Relaxed structures from a DFT study of Si3H8 adsorbed on Si-terminated PtSi(011) (axes b < a < c)

They can include metastable forms and reference structures, such as a clean host or a free molecule. Learned potentials proposed many of the starting structures, and made any amorphous part.

A slab (H8Pt48Si51), relaxed in rev-vdW-DF2 with the first 48 atoms held:
107
Lattice="13.2958 0 0 -5.9615 11.8844 0 0 0 27.5" pbc="T T F"
Si 6.135 1.099 6
Si 12.101 1.52 6
Si 1.321 4.07 6
Si 7.286 4.491 6
Si -3.494 7.041 6
Si 2.472 7.462 6
Si 4.988 10.012 6
Si -2.342 10.433 6
Pt 3.877 0.831 6.859
Pt 8.06 2.352 6.859
Pt -0.938 3.802 6.859
Pt 3.245 5.323 6.859
Pt 7.544 6.773 6.859
Pt -1.569 8.294 6.859
Pt 2.729 9.744 6.859
Pt 6.912 11.265 6.859
Pt 10.164 0.376 7.21
Pt 1.167 1.826 7.21
Pt 5.35 3.347 7.21
Pt 9.648 4.797 7.21
Pt 0.535 6.318 7.21
Pt 4.834 7.768 7.21
Pt -4.279 9.289 7.21
Pt 0.019 10.739 7.21
Si 7.906 0.108 8.069
Si 10.422 2.658 8.069
Si 3.091 3.079 8.069
Si 5.607 5.629 8.069
Si -1.723 6.051 8.069
Si 0.793 8.601 8.069
Si 6.758 9.022 8.069
Si -4.021 11.572 8.069
Si 4.608 0.151 9.099
Si 7.124 2.701 9.099
Si -0.206 3.122 9.099
Si 2.31 5.672 9.099
Si 8.275 6.093 9.099
Si -2.505 8.643 9.099
Si 3.461 9.065 9.099
Si 5.977 11.615 9.099
Pt 0.567 0.984 9.958
Pt 4.866 2.433 9.958
Pt 9.049 3.955 9.958
Pt 0.051 5.405 9.958
Pt 4.234 6.926 9.958
Pt 8.533 8.376 9.958
Pt -0.58 9.897 9.958
Pt 3.719 11.347 9.958
Pt 6.953 0.474 10.266
Pt 11.174 1.97 10.266
Pt 2.139 3.445 10.266
Pt 6.36 4.942 10.268
Pt -2.675 6.417 10.264
Pt 1.546 7.912 10.267
Pt 5.805 9.389 10.264
Pt -3.266 10.884 10.267
Si 2.845 1.303 11.121
Si 8.943 1.641 11.123
Si -1.969 4.273 11.12
Si 4.129 4.61 11.125
Si 6.517 7.246 11.107
Si -0.686 7.583 11.121
Si 1.696 10.216 11.122
Si 7.797 10.555 11.116
Si -0.436 1.227 12.289
Si 5.533 1.647 12.292
Si 8.046 4.191 12.289
Si 0.719 4.617 12.29
Si 3.223 7.168 12.288
Si 9.198 7.588 12.29
Si -1.585 10.141 12.289
Si 4.381 10.56 12.287
Pt 10.533 0.983 13.047
Pt 1.544 2.43 13.049
Pt 10.029 5.399 13.039
Pt 5.21 8.369 13.028
Pt -3.914 9.895 13.047
Pt 0.397 11.342 13.05
Pt 5.717 3.953 13.057
Pt 0.901 6.926 13.051
Pt 3.575 0.428 13.199
Pt 7.836 1.901 13.204
Pt -1.238 3.398 13.199
Pt 3.02 4.877 13.205
Pt 7.245 6.363 13.177
Pt -1.795 7.847 13.2
Pt 2.427 9.343 13.201
Pt 6.684 10.815 13.189
Si 1.293 0.167 14.158
Si 3.811 2.718 14.167
Si 9.777 3.142 14.166
Si -1.005 5.689 14.164
Si 4.971 6.125 14.153
Si 7.466 8.656 14.163
Si 0.145 9.087 14.166
Si 2.668 11.632 14.17
H -3.588 7.557 16.345
H 5.754 7.213 16.363
H 8.707 5.352 16.504
H -5.203 10.483 16.776
H 5.672 10.654 16.779
Si 8.817 6.687 17.172
Si 6.701 7.678 17.442
Si 6.843 10.028 17.465
H 9.45 6.499 18.514
H 6.1 7.209 18.735
H 6.893 10.516 18.878

A slab (H8Pt48Si51), relaxed in rev-vdW-DF2 with the first 48 atoms held:
107
Lattice="13.2958 0 0 -5.9615 11.8844 0 0 0 27.5" pbc="T T F"
Si 6.135 1.099 6
Si 12.101 1.52 6
Si 1.321 4.07 6
Si 7.286 4.491 6
Si -3.494 7.041 6
Si 2.472 7.462 6
Si 4.988 10.012 6
Si -2.342 10.433 6
Pt 3.877 0.831 6.859
Pt 8.06 2.352 6.859
Pt -0.938 3.802 6.859
Pt 3.245 5.323 6.859
Pt 7.544 6.773 6.859
Pt -1.569 8.294 6.859
Pt 2.729 9.744 6.859
Pt 6.912 11.265 6.859
Pt 10.164 0.376 7.21
Pt 1.167 1.826 7.21
Pt 5.35 3.347 7.21
Pt 9.648 4.797 7.21
Pt 0.535 6.318 7.21
Pt 4.834 7.768 7.21
Pt -4.279 9.289 7.21
Pt 0.019 10.739 7.21
Si 7.906 0.108 8.069
Si 10.422 2.658 8.069
Si 3.091 3.079 8.069
Si 5.607 5.629 8.069
Si -1.723 6.051 8.069
Si 0.793 8.601 8.069
Si 6.758 9.022 8.069
Si -4.021 11.572 8.069
Si 4.608 0.151 9.099
Si 7.124 2.701 9.099
Si -0.206 3.122 9.099
Si 2.31 5.672 9.099
Si 8.275 6.093 9.099
Si -2.505 8.643 9.099
Si 3.461 9.065 9.099
Si 5.977 11.615 9.099
Pt 0.567 0.984 9.958
Pt 4.866 2.433 9.958
Pt 9.049 3.955 9.958
Pt 0.051 5.405 9.958
Pt 4.234 6.926 9.958
Pt 8.533 8.376 9.958
Pt -0.58 9.897 9.958
Pt 3.719 11.347 9.958
Pt 6.953 0.473 10.266
Pt 11.175 1.971 10.266
Pt 2.139 3.445 10.265
Pt 6.361 4.941 10.267
Pt -2.677 6.417 10.263
Pt 1.546 7.913 10.266
Pt 5.806 9.387 10.267
Pt -3.268 10.883 10.265
Si 2.846 1.301 11.118
Si 8.943 1.64 11.12
Si -1.967 4.274 11.114
Si 4.129 4.613 11.12
Si 6.511 7.244 11.122
Si -0.685 7.583 11.12
Si 1.698 10.215 11.122
Si 7.796 10.555 11.121
Si -0.436 1.226 12.291
Si 5.536 1.643 12.286
Si 8.042 4.198 12.288
Si 0.719 4.617 12.291
Si 3.231 7.169 12.289
Si 9.198 7.591 12.288
Si -1.582 10.139 12.29
Si 4.385 10.559 12.29
Pt 10.532 0.983 13.046
Pt 1.546 2.431 13.042
Pt 10.024 5.402 13.033
Pt 0.905 6.927 13.047
Pt 5.211 8.371 13.05
Pt -3.909 9.899 13.049
Pt 0.4 11.341 13.049
Pt 5.72 3.954 13.051
Pt 3.579 0.426 13.198
Pt 7.836 1.903 13.199
Pt -1.24 3.398 13.191
Pt 3.022 4.875 13.198
Pt 7.242 6.372 13.201
Pt -1.795 7.846 13.199
Pt 2.43 9.342 13.201
Pt 6.687 10.817 13.2
Si 1.298 0.173 14.165
Si 3.816 2.715 14.154
Si 9.776 3.149 14.156
Si -1.009 5.689 14.16
Si 4.961 6.115 14.167
Si 7.481 8.665 14.166
Si 0.148 9.084 14.165
Si 2.669 11.634 14.169
H -0.784 1.67 16.01
H 1.258 4.825 16.241
H 10.699 4.871 16.708
H 2.544 2.878 16.903
Si 1.351 3.718 17.242
Si -0.611 2.427 17.289
H 9.548 2.976 17.714
Si 10.811 3.774 17.722
H -0.479 1.427 18.397
H 1.561 4.319 18.595
H 10.969 4.405 19.068

A slab (H8Pt48Si51), relaxed in rev-vdW-DF2 with the first 48 atoms held:
107
Lattice="13.2958 0 0 -5.9615 11.8844 0 0 0 27.5" pbc="T T F"
Si 6.135 1.099 6
Si 12.101 1.52 6
Si 1.321 4.07 6
Si 7.286 4.491 6
Si -3.494 7.041 6
Si 2.472 7.462 6
Si 4.988 10.012 6
Si -2.342 10.433 6
Pt 3.877 0.831 6.859
Pt 8.06 2.352 6.859
Pt -0.938 3.802 6.859
Pt 3.245 5.323 6.859
Pt 7.544 6.773 6.859
Pt -1.569 8.294 6.859
Pt 2.729 9.744 6.859
Pt 6.912 11.265 6.859
Pt 10.164 0.376 7.21
Pt 1.167 1.826 7.21
Pt 5.35 3.347 7.21
Pt 9.648 4.797 7.21
Pt 0.535 6.318 7.21
Pt 4.834 7.768 7.21
Pt -4.279 9.289 7.21
Pt 0.019 10.739 7.21
Si 7.906 0.108 8.069
Si 10.422 2.658 8.069
Si 3.091 3.079 8.069
Si 5.607 5.629 8.069
Si -1.723 6.051 8.069
Si 0.793 8.601 8.069
Si 6.758 9.022 8.069
Si -4.021 11.572 8.069
Si 4.608 0.151 9.099
Si 7.124 2.701 9.099
Si -0.206 3.122 9.099
Si 2.31 5.672 9.099
Si 8.275 6.093 9.099
Si -2.505 8.643 9.099
Si 3.461 9.065 9.099
Si 5.977 11.615 9.099
Pt 0.567 0.984 9.958
Pt 4.866 2.433 9.958
Pt 9.049 3.955 9.958
Pt 0.051 5.405 9.958
Pt 4.234 6.926 9.958
Pt 8.533 8.376 9.958
Pt -0.58 9.897 9.958
Pt 3.719 11.347 9.958
Pt 6.953 0.473 10.267
Pt 11.175 1.97 10.266
Pt 2.139 3.445 10.267
Pt 6.36 4.942 10.265
Pt -2.675 6.416 10.265
Pt 1.547 7.912 10.267
Pt 5.805 9.388 10.264
Pt -3.267 10.885 10.263
Si 2.844 1.302 11.123
Si 8.943 1.641 11.12
Si -1.968 4.272 11.119
Si 4.129 4.612 11.122
Si 6.514 7.244 11.115
Si -0.685 7.583 11.121
Si 1.697 10.215 11.121
Si 7.795 10.556 11.118
Si -0.433 1.224 12.291
Si 5.531 1.645 12.29
Si 8.044 4.196 12.289
Si 0.721 4.616 12.29
Si 3.228 7.168 12.289
Si 9.201 7.585 12.288
Si -1.582 10.14 12.288
Si 4.385 10.559 12.288
Pt 10.536 0.984 13.046
Pt 5.717 3.954 13.047
Pt 10.03 5.399 13.04
Pt 5.21 8.371 13.033
Pt -3.908 9.897 13.034
Pt 1.546 2.428 13.051
Pt 0.904 6.926 13.05
Pt 0.396 11.343 13.05
Pt 3.576 0.428 13.202
Pt 7.833 1.901 13.2
Pt -1.235 3.398 13.199
Pt 3.021 4.875 13.202
Pt 7.242 6.366 13.192
Pt -1.794 7.844 13.2
Pt 2.427 9.343 13.2
Pt 6.688 10.816 13.199
Si 7.475 8.659 14.146
Si 1.296 0.165 14.169
Si 3.816 2.72 14.169
Si 9.778 3.139 14.154
Si -1.002 5.689 14.167
Si 4.963 6.12 14.165
Si 0.146 9.085 14.166
Si 2.667 11.634 14.167
H 8.24 4.888 16.047
H -3.442 7.913 16.307
H 5.89 7.886 16.571
H -4.542 9.998 16.919
H 6.072 4.33 16.987
Si 7.332 5.101 17.217
Si 8.962 8.569 17.313
Si 6.932 7.396 17.531
H 8.011 4.566 18.438
H -3.633 8.544 18.636
H 6.39 7.609 18.913

A slab (H8Pt48Si51), relaxed in rev-vdW-DF2 with the first 48 atoms held:
107
Lattice="13.2958 0 0 -5.9615 11.8844 0 0 0 27.5" pbc="T T F"
Si 6.135 1.099 6
Si 12.101 1.52 6
Si 1.321 4.07 6
Si 7.286 4.491 6
Si -3.494 7.041 6
Si 2.472 7.462 6
Si 4.988 10.012 6
Si -2.342 10.433 6
Pt 3.877 0.831 6.859
Pt 8.06 2.352 6.859
Pt -0.938 3.802 6.859
Pt 3.245 5.323 6.859
Pt 7.544 6.773 6.859
Pt -1.569 8.294 6.859
Pt 2.729 9.744 6.859
Pt 6.912 11.265 6.859
Pt 10.164 0.376 7.21
Pt 1.167 1.826 7.21
Pt 5.35 3.347 7.21
Pt 9.648 4.797 7.21
Pt 0.535 6.318 7.21
Pt 4.834 7.768 7.21
Pt -4.279 9.289 7.21
Pt 0.019 10.739 7.21
Si 7.906 0.108 8.069
Si 10.422 2.658 8.069
Si 3.091 3.079 8.069
Si 5.607 5.629 8.069
Si -1.723 6.051 8.069
Si 0.793 8.601 8.069
Si 6.758 9.022 8.069
Si -4.021 11.572 8.069
Si 4.608 0.151 9.099
Si 7.124 2.701 9.099
Si -0.206 3.122 9.099
Si 2.31 5.672 9.099
Si 8.275 6.093 9.099
Si -2.505 8.643 9.099
Si 3.461 9.065 9.099
Si 5.977 11.615 9.099
Pt 0.567 0.984 9.958
Pt 4.866 2.433 9.958
Pt 9.049 3.955 9.958
Pt 0.051 5.405 9.958
Pt 4.234 6.926 9.958
Pt 8.533 8.376 9.958
Pt -0.58 9.897 9.958
Pt 3.719 11.347 9.958
Pt 6.954 0.474 10.265
Pt 11.176 1.97 10.267
Pt 2.138 3.446 10.264
Pt 6.361 4.942 10.263
Pt -2.676 6.416 10.267
Pt 1.547 7.912 10.266
Pt 5.806 9.387 10.267
Pt -3.268 10.884 10.266
Si 2.847 1.302 11.115
Si 8.944 1.64 11.121
Si -1.97 4.273 11.121
Si 4.128 4.614 11.117
Si 6.511 7.244 11.123
Si -0.685 7.583 11.12
Si 1.7 10.214 11.119
Si 7.796 10.554 11.122
Si -0.439 1.226 12.289
Si 5.534 1.642 12.288
Si 8.047 4.198 12.288
Si 0.717 4.617 12.288
Si 3.235 7.167 12.291
Si 9.198 7.588 12.29
Si -1.585 10.138 12.289
Si 4.388 10.558 12.29
Pt 1.543 2.429 13.034
Pt 5.72 3.955 13.034
Pt 0.907 6.926 13.045
Pt -3.911 9.896 13.048
Pt 0.401 11.341 13.04
Pt 10.533 0.983 13.05
Pt 10.025 5.401 13.051
Pt 5.213 8.37 13.051
Pt 3.575 0.424 13.192
Pt 7.835 1.902 13.2
Pt -1.24 3.401 13.2
Pt 3.021 4.874 13.198
Pt 7.243 6.371 13.202
Pt -1.795 7.844 13.2
Pt 2.432 9.341 13.199
Pt 6.689 10.818 13.202
Si 3.808 2.717 14.146
Si 1.296 0.178 14.166
Si 9.774 3.143 14.166
Si -1 5.692 14.167
Si 4.963 6.107 14.169
Si 7.483 8.662 14.169
Si 0.15 9.081 14.154
Si 2.665 11.632 14.167
H -1.347 10.88 16.039
H 6.187 2.038 16.321
H 2.213 1.948 16.568
H 5.042 4.108 16.901
H -3.498 10.279 16.992
Si -2.252 11.075 17.214
Si 5.274 2.687 17.312
Si 3.265 1.478 17.528
H -1.555 10.556 18.432
H 5.964 2.691 18.641
H 2.719 1.681 18.909
